Relaxed structures: Fm-3m Rh(100) on Fm-3m NaCl(100)

2 cells of Rh(100) on 1 of NaCl(100), with [010] along [011]; the film is strained by +3.5% and +3.5% in the plane and −3.0% along its normal. The learned potential PET-MAD placed the film on the substrate, for up to three pairs of terminations. DFT then relaxed up to 6 Å on each side of the interface, with the rest of the substrate held and the rest of the film rigid, and the same atoms of each slab alone.

The interface (Cl7Na7Rh14), relaxed in r2SCAN+rVV10:
28
Lattice="3.9255 0 0 0 3.9255 0 0 0 44.8" pbc="T T F"
Cl 1.966 1.96 7.293
Na 0.003 3.925 7.399
Na 1.974 1.968 10.107
Cl 0.003 3.925 10.138
Na 0 0 12.905
Cl 1.963 1.963 12.905
Cl 0 0 15.681
Na 1.963 1.963 15.681
Na 0 0 18.457
Cl 1.963 1.963 18.457
Cl 0.009 0.038 21.224
Na 1.972 2.001 21.246
Na 0.013 0.044 23.987
Cl 1.981 2.043 24.037
Rh 2.035 2.393 26.652
Rh 0.073 0.435 26.817
Rh 2.036 0.407 28.488
Rh 0.068 2.401 28.491
Rh 0.072 0.43 30.338
Rh 2.034 2.386 30.315
Rh 2.035 0.432 32.157
Rh 0.073 2.394 32.157
Rh 0.072 0.433 33.995
Rh 2.034 2.395 33.995
Rh 2.033 0.431 35.836
Rh 0.07 2.393 35.836
Rh 0.073 0.431 37.554
Rh 2.036 2.393 37.554

The strained slab of Fm-3m Rh(100) alone (Rh14), relaxed in r2SCAN+rVV10:
14
Lattice="3.9255 0 0 0 3.9255 0 0 0 24" pbc="T T F"
Rh 0.084 0.482 6.586
Rh 2.047 2.444 6.586
Rh 2.046 0.482 8.328
Rh 0.084 2.444 8.328
Rh 0.084 0.482 10.17
Rh 2.046 2.444 10.17
Rh 2.047 0.482 11.999
Rh 0.084 2.445 11.999
Rh 0.083 0.483 13.836
Rh 2.046 2.445 13.836
Rh 2.045 0.481 15.678
Rh 0.082 2.443 15.678
Rh 0.085 0.481 17.396
Rh 2.047 2.443 17.396
